Relaxed structures from a DFT study of OC(O)CC(O)CF2O adsorbed on Cu(111)

They can include metastable forms and reference structures, such as a clean host or a free molecule. Learned potentials proposed many of the starting structures, and made any amorphous part.

A slab (C4Cu100F2O4), relaxed in rev-vdW-DF2 with the first 50 atoms held:
110
Lattice="12.7551 0 0 -6.3776 11.0463 0 0 0 22.5" pbc="T T F"
Cu 1.275 0.736 6
Cu 3.826 0.736 6
Cu 6.378 0.736 6
Cu 8.929 0.736 6
Cu 11.48 0.736 6
Cu 0 2.946 6
Cu 2.551 2.946 6
Cu 5.102 2.946 6
Cu 7.653 2.946 6
Cu 10.204 2.946 6
Cu -1.276 5.155 6
Cu 1.275 5.155 6
Cu 3.826 5.155 6
Cu 6.378 5.155 6
Cu 8.929 5.155 6
Cu -2.551 7.364 6
Cu 0 7.364 6
Cu 2.551 7.364 6
Cu 5.102 7.364 6
Cu 7.653 7.364 6
Cu -3.827 9.573 6
Cu -1.276 9.573 6
Cu 1.275 9.573 6
Cu 3.826 9.573 6
Cu 6.378 9.573 6
Cu 0 0 8.083
Cu 2.551 0 8.083
Cu 5.102 0 8.083
Cu 7.653 0 8.083
Cu 10.204 0 8.083
Cu -1.276 2.209 8.083
Cu 1.276 2.209 8.083
Cu 3.826 2.209 8.083
Cu 6.378 2.209 8.083
Cu 8.929 2.209 8.083
Cu -2.551 4.418 8.083
Cu 0 4.418 8.083
Cu 2.551 4.418 8.083
Cu 5.102 4.418 8.083
Cu 7.653 4.418 8.083
Cu -3.827 6.628 8.083
Cu -1.276 6.628 8.083
Cu 1.275 6.628 8.083
Cu 3.826 6.628 8.083
Cu 6.378 6.628 8.083
Cu -5.102 8.837 8.083
Cu -2.551 8.837 8.083
Cu 0 8.837 8.083
Cu 2.551 8.837 8.083
Cu 5.102 8.837 8.083
Cu -0.015 1.477 10.139
Cu 5.079 1.474 10.132
Cu 7.685 1.491 10.13
Cu -1.272 3.688 10.136
Cu 1.266 3.684 10.145
Cu 8.935 3.69 10.137
Cu -2.546 5.895 10.139
Cu -0.002 5.903 10.136
Cu 2.538 5.895 10.135
Cu -3.829 8.09 10.138
Cu 3.818 8.091 10.143
Cu 6.371 8.091 10.147
Cu -5.111 10.308 10.142
Cu 5.098 10.307 10.149
Cu 2.549 1.463 10.17
Cu 10.186 1.457 10.187
Cu 3.817 3.675 10.162
Cu 6.357 3.67 10.179
Cu 5.113 5.865 10.185
Cu 7.641 5.869 10.17
Cu -1.275 8.131 10.174
Cu 1.269 8.13 10.181
Cu -2.546 10.313 10.172
Cu 0.003 10.328 10.176
Cu 2.542 10.315 10.18
Cu 6.426 0.877 12.083
Cu 1.222 0.722 12.204
Cu 11.488 0.721 12.218
Cu -0.018 2.944 12.216
Cu 2.464 2.95 12.221
Cu 10.252 2.946 12.194
Cu 7.749 2.977 12.181
Cu -1.266 5.155 12.206
Cu 1.249 5.156 12.211
Cu 3.771 5.16 12.204
Cu 8.994 5.192 12.195
Cu -0.012 7.339 12.21
Cu 2.548 7.342 12.207
Cu 5.094 7.347 12.213
Cu -2.559 7.364 12.203
Cu 7.643 7.361 12.198
Cu -3.885 9.533 12.177
Cu 3.87 9.529 12.186
Cu 6.367 9.556 12.216
Cu 3.699 0.711 12.26
Cu 8.988 0.738 12.328
Cu 4.929 2.925 12.275
Cu 6.336 5.172 12.297
Cu -1.287 9.534 12.273
Cu 1.269 9.507 12.276
C 5.877 2.101 13.808
O 7.219 4.098 13.773
O 1.621 10.704 13.829
O -1.444 10.952 13.766
C 5.882 0.749 14.172
C 6.522 3.213 14.56
C 7.127 0.059 14.797
F 0.35 10.022 15.537
F 7.769 0.91 15.65
O 6.369 3.404 15.744

A slab (C4Cu100F2O4), relaxed in rev-vdW-DF2 with the first 50 atoms held:
110
Lattice="12.7551 0 0 -6.3776 11.0463 0 0 0 22.5" pbc="T T F"
Cu 1.275 0.736 6
Cu 3.826 0.736 6
Cu 6.378 0.736 6
Cu 8.929 0.736 6
Cu 11.48 0.736 6
Cu 0 2.946 6
Cu 2.551 2.946 6
Cu 5.102 2.946 6
Cu 7.653 2.946 6
Cu 10.204 2.946 6
Cu -1.276 5.155 6
Cu 1.275 5.155 6
Cu 3.826 5.155 6
Cu 6.378 5.155 6
Cu 8.929 5.155 6
Cu -2.551 7.364 6
Cu 0 7.364 6
Cu 2.551 7.364 6
Cu 5.102 7.364 6
Cu 7.653 7.364 6
Cu -3.827 9.573 6
Cu -1.276 9.573 6
Cu 1.275 9.573 6
Cu 3.826 9.573 6
Cu 6.378 9.573 6
Cu 0 0 8.083
Cu 2.551 0 8.083
Cu 5.102 0 8.083
Cu 7.653 0 8.083
Cu 10.204 0 8.083
Cu -1.276 2.209 8.083
Cu 1.276 2.209 8.083
Cu 3.826 2.209 8.083
Cu 6.378 2.209 8.083
Cu 8.929 2.209 8.083
Cu -2.551 4.418 8.083
Cu 0 4.418 8.083
Cu 2.551 4.418 8.083
Cu 5.102 4.418 8.083
Cu 7.653 4.418 8.083
Cu -3.827 6.628 8.083
Cu -1.276 6.628 8.083
Cu 1.275 6.628 8.083
Cu 3.826 6.628 8.083
Cu 6.378 6.628 8.083
Cu -5.102 8.837 8.083
Cu -2.551 8.837 8.083
Cu 0 8.837 8.083
Cu 2.551 8.837 8.083
Cu 5.102 8.837 8.083
Cu 0 1.462 10.149
Cu 2.554 1.465 10.139
Cu 10.201 1.462 10.141
Cu -1.274 3.679 10.144
Cu 1.272 3.679 10.147
Cu 0.002 5.894 10.139
Cu 5.061 5.914 10.127
Cu 7.674 5.89 10.129
Cu -1.274 8.103 10.14
Cu 1.265 8.105 10.139
Cu 3.816 8.109 10.142
Cu -2.546 10.312 10.129
Cu -0.005 10.322 10.137
Cu 2.542 10.315 10.143
Cu 5.1 1.501 10.178
Cu 7.645 1.503 10.176
Cu 3.83 3.687 10.178
Cu 6.369 3.701 10.172
Cu 8.92 3.682 10.173
Cu -2.557 5.88 10.174
Cu 2.56 5.877 10.188
Cu -3.823 8.096 10.161
Cu 6.395 8.085 10.177
Cu -5.118 10.288 10.183
Cu 5.109 10.285 10.173
Cu 6.311 5.298 12.074
Cu 1.274 0.722 12.209
Cu 3.814 0.711 12.199
Cu 6.376 0.71 12.212
Cu 8.922 0.739 12.21
Cu 11.481 0.732 12.202
Cu 0 2.927 12.218
Cu 2.496 2.9 12.18
Cu 10.252 2.905 12.184
Cu -1.238 5.138 12.21
Cu 1.251 5.137 12.213
Cu -2.478 7.366 12.214
Cu 0.003 7.36 12.212
Cu 2.489 7.363 12.202
Cu 4.993 7.392 12.194
Cu -3.784 9.577 12.198
Cu -1.267 9.574 12.205
Cu 1.248 9.573 12.209
Cu 3.75 9.611 12.204
Cu 5.091 2.877 12.27
Cu 7.645 2.907 12.278
Cu 9.04 5.13 12.267
Cu 3.754 5.152 12.313
Cu 7.816 7.342 12.265
Cu 6.419 9.589 12.293
O 4.737 4.071 13.825
O 7.801 4.335 13.769
C 6.852 6.529 13.792
O 5.527 8.541 13.774
C 6.848 5.176 14.162
C 6.222 7.645 14.552
C 5.603 4.485 14.789
F 6.008 3.412 15.541
F 4.957 5.344 15.633
O 6.386 7.829 15.736

A slab (C4Cu100F2O4), relaxed in rev-vdW-DF2 with the first 50 atoms held:
110
Lattice="12.7551 0 0 -6.3776 11.0463 0 0 0 22.5" pbc="T T F"
Cu 1.275 0.736 6
Cu 3.826 0.736 6
Cu 6.378 0.736 6
Cu 8.929 0.736 6
Cu 11.48 0.736 6
Cu 0 2.946 6
Cu 2.551 2.946 6
Cu 5.102 2.946 6
Cu 7.653 2.946 6
Cu 10.204 2.946 6
Cu -1.276 5.155 6
Cu 1.275 5.155 6
Cu 3.826 5.155 6
Cu 6.378 5.155 6
Cu 8.929 5.155 6
Cu -2.551 7.364 6
Cu 0 7.364 6
Cu 2.551 7.364 6
Cu 5.102 7.364 6
Cu 7.653 7.364 6
Cu -3.827 9.573 6
Cu -1.276 9.573 6
Cu 1.275 9.573 6
Cu 3.826 9.573 6
Cu 6.378 9.573 6
Cu 0 0 8.083
Cu 2.551 0 8.083
Cu 5.102 0 8.083
Cu 7.653 0 8.083
Cu 10.204 0 8.083
Cu -1.276 2.209 8.083
Cu 1.276 2.209 8.083
Cu 3.826 2.209 8.083
Cu 6.378 2.209 8.083
Cu 8.929 2.209 8.083
Cu -2.551 4.418 8.083
Cu 0 4.418 8.083
Cu 2.551 4.418 8.083
Cu 5.102 4.418 8.083
Cu 7.653 4.418 8.083
Cu -3.827 6.628 8.083
Cu -1.276 6.628 8.083
Cu 1.275 6.628 8.083
Cu 3.826 6.628 8.083
Cu 6.378 6.628 8.083
Cu -5.102 8.837 8.083
Cu -2.551 8.837 8.083
Cu 0 8.837 8.083
Cu 2.551 8.837 8.083
Cu 5.102 8.837 8.083
Cu 2.548 1.464 10.149
Cu 5.093 1.462 10.149
Cu 7.645 1.459 10.135
Cu 3.817 3.679 10.149
Cu 6.366 3.681 10.141
Cu -2.57 5.887 10.143
Cu 0.022 5.908 10.122
Cu 2.554 5.89 10.142
Cu 5.088 5.899 10.14
Cu 1.285 8.106 10.13
Cu 3.835 8.116 10.136
Cu 6.37 8.109 10.143
Cu -5.109 10.316 10.14
Cu 2.555 10.316 10.134
Cu 5.103 10.331 10.139
Cu -0.004 1.504 10.184
Cu 10.204 1.509 10.18
Cu -1.278 3.695 10.197
Cu 1.251 3.671 10.182
Cu 8.933 3.679 10.173
Cu 7.644 5.885 10.157
Cu -3.831 8.091 10.166
Cu -1.296 8.087 10.183
Cu -2.536 10.279 10.194
Cu -0.017 10.282 10.174
Cu -1.184 5.278 12.119
Cu 1.276 0.725 12.206
Cu 3.816 0.715 12.219
Cu 6.356 0.717 12.201
Cu 8.91 0.731 12.199
Cu 11.465 0.717 12.205
Cu 2.567 2.922 12.209
Cu 5.074 2.924 12.213
Cu 7.571 2.892 12.171
Cu 3.826 5.145 12.216
Cu 6.301 5.142 12.199
Cu 8.759 5.143 12.222
Cu 1.347 5.164 12.204
Cu 0.118 7.394 12.171
Cu 2.61 7.37 12.186
Cu 5.087 7.37 12.216
Cu 7.564 7.377 12.216
Cu -3.876 9.572 12.211
Cu 1.34 9.607 12.189
Cu 3.837 9.581 12.208
Cu 6.355 9.586 12.212
Cu 10.164 2.905 12.309
Cu 0.019 2.969 12.328
Cu -2.717 7.325 12.285
Cu -1.313 9.556 12.332
O 9.777 4.321 13.764
C -1.802 6.397 13.792
O -0.465 8.403 13.8
O -0.571 3.075 14.158
C -1.935 5.046 14.154
C -1.073 7.439 14.568
C -0.838 4.176 14.839
F 0.317 4.974 14.99
O -1.083 7.509 15.775
F -1.241 3.877 16.116

A slab (C4Cu100F2O4), relaxed in rev-vdW-DF2 with the first 50 atoms held:
110
Lattice="12.7551 0 0 -6.3776 11.0463 0 0 0 22.5" pbc="T T F"
Cu 1.275 0.736 6
Cu 3.826 0.736 6
Cu 6.378 0.736 6
Cu 8.929 0.736 6
Cu 11.48 0.736 6
Cu 0 2.946 6
Cu 2.551 2.946 6
Cu 5.102 2.946 6
Cu 7.653 2.946 6
Cu 10.204 2.946 6
Cu -1.276 5.155 6
Cu 1.275 5.155 6
Cu 3.826 5.155 6
Cu 6.378 5.155 6
Cu 8.929 5.155 6
Cu -2.551 7.364 6
Cu 0 7.364 6
Cu 2.551 7.364 6
Cu 5.102 7.364 6
Cu 7.653 7.364 6
Cu -3.827 9.573 6
Cu -1.276 9.573 6
Cu 1.275 9.573 6
Cu 3.826 9.573 6
Cu 6.378 9.573 6
Cu 0 0 8.083
Cu 2.551 0 8.083
Cu 5.102 0 8.083
Cu 7.653 0 8.083
Cu 10.204 0 8.083
Cu -1.276 2.209 8.083
Cu 1.276 2.209 8.083
Cu 3.826 2.209 8.083
Cu 6.378 2.209 8.083
Cu 8.929 2.209 8.083
Cu -2.551 4.418 8.083
Cu 0 4.418 8.083
Cu 2.551 4.418 8.083
Cu 5.102 4.418 8.083
Cu 7.653 4.418 8.083
Cu -3.827 6.628 8.083
Cu -1.276 6.628 8.083
Cu 1.275 6.628 8.083
Cu 3.826 6.628 8.083
Cu 6.378 6.628 8.083
Cu -5.102 8.837 8.083
Cu -2.551 8.837 8.083
Cu 0 8.837 8.083
Cu 2.551 8.837 8.083
Cu 5.102 8.837 8.083
Cu -0.004 1.485 10.14
Cu -1.279 3.694 10.139
Cu 1.265 3.693 10.146
Cu 3.82 3.68 10.145
Cu 6.374 3.673 10.14
Cu 8.928 3.676 10.135
Cu 2.542 5.884 10.147
Cu 7.651 5.888 10.142
Cu 3.822 8.098 10.145
Cu 6.373 8.102 10.145
Cu 0.004 10.321 10.109
Cu 2.567 10.319 10.129
Cu 5.109 10.322 10.133
Cu 5.095 1.448 10.216
Cu 2.556 1.47 10.171
Cu 7.652 1.461 10.169
Cu 10.19 1.473 10.169
Cu -2.557 5.902 10.159
Cu -0.004 5.928 10.203
Cu 5.098 5.886 10.151
Cu -3.819 8.119 10.195
Cu -1.279 8.085 10.163
Cu 1.266 8.088 10.156
Cu -5.093 10.31 10.169
Cu -2.561 10.312 10.167
Cu 1.365 9.53 12.099
Cu -1.246 9.604 12.092
Cu 11.476 0.744 12.214
Cu 1.204 0.785 12.193
Cu -0.013 2.97 12.211
Cu 2.53 2.979 12.202
Cu 5.091 2.968 12.207
Cu 7.65 2.965 12.19
Cu 10.204 2.956 12.21
Cu -1.265 5.14 12.212
Cu 3.822 5.148 12.215
Cu 6.363 5.145 12.209
Cu 8.9 5.114 12.192
Cu 1.265 5.181 12.229
Cu -2.586 7.26 12.225
Cu 2.588 7.332 12.2
Cu 5.098 7.348 12.218
Cu 7.599 7.337 12.187
Cu 3.873 9.557 12.179
Cu 6.347 9.569 12.202
Cu 3.809 0.779 12.308
Cu 6.367 0.784 12.272
Cu 8.987 0.758 12.275
Cu -3.911 9.561 12.287
Cu 0.035 7.415 12.489
O 1.097 10.815 13.656
C -0.429 8.925 13.843
O -3.261 10.726 13.858
O -2.639 7.976 14.019
C -1.771 8.916 14.268
C 0.572 9.834 14.499
C -2.483 10.179 14.833
F 4.797 0.073 15.281
O 0.983 9.699 15.623
F -3.253 9.842 15.908
